Relaxed structures from a DFT study of the reaction MoOCl4* → MoOCl3* + Cl* on Mo(110) precovered with 5.3 Cl per nm²

They can include metastable forms and reference structures, such as a clean host or a free molecule. Learned potentials proposed many of the starting structures, and made any amorphous part.

A slab (Cl6Mo64), relaxed in rev-vdW-DF2 with the first 32 atoms held:
70
Lattice="10.9074 0 0 -3.6358 10.2836 0 0 0 25" pbc="T T F"
Mo 0 0 6
Mo 2.727 0 6
Mo 5.454 0 6
Mo 8.181 0 6
Mo -0.909 2.571 6
Mo 1.818 2.571 6
Mo 4.545 2.571 6
Mo 7.272 2.571 6
Mo -1.818 5.142 6
Mo 0.909 5.142 6
Mo 3.636 5.142 6
Mo 6.363 5.142 6
Mo -2.727 7.713 6
Mo 0 7.713 6
Mo 2.727 7.713 6
Mo 5.454 7.713 6
Mo 0.909 1.285 8.226
Mo 3.636 1.285 8.226
Mo 6.363 1.285 8.226
Mo 9.089 1.285 8.226
Mo 0 3.856 8.226
Mo 2.727 3.856 8.226
Mo 5.454 3.856 8.226
Mo 8.181 3.856 8.226
Mo -0.909 6.427 8.226
Mo 1.818 6.427 8.226
Mo 4.545 6.427 8.226
Mo 7.272 6.427 8.226
Mo -1.818 8.998 8.226
Mo 0.909 8.998 8.226
Mo 3.636 8.998 8.226
Mo 6.363 8.998 8.226
Mo 5.469 0.001 10.444
Mo 6.385 5.127 10.445
Mo 9.088 5.124 10.427
Mo 0.913 5.16 10.428
Mo 3.61 5.167 10.438
Mo 8.181 7.706 10.448
Mo 7.253 10.278 10.449
Mo 2.729 0.006 10.469
Mo 8.162 0.009 10.489
Mo -0.907 2.571 10.471
Mo 1.817 2.585 10.458
Mo 4.559 2.562 10.47
Mo 7.296 2.55 10.542
Mo 0.01 7.706 10.459
Mo 2.709 7.703 10.476
Mo 5.431 7.718 10.46
Mo 5.352 3.949 12.55
Mo 3.733 1.207 12.623
Mo -0.026 3.87 12.556
Mo 2.636 3.863 12.632
Mo 4.657 6.378 12.588
Mo 7.312 6.423 12.593
Mo -0.933 6.459 12.572
Mo -1.886 9.028 12.61
Mo 0.823 9.023 12.618
Mo 3.584 9.018 12.644
Mo 6.433 8.967 12.583
Mo 9.259 1.247 12.707
Mo 0.959 1.265 12.656
Mo 6.351 1.282 12.745
Mo 8.136 3.919 12.746
Mo 1.846 6.379 12.718
Cl 0.322 7.364 14.547
Cl 7.776 0.26 14.582
Cl 2.47 2.157 14.553
Cl 9.674 3.115 14.589
Cl 6.415 3.166 14.573
Cl 3.52 7.173 14.566
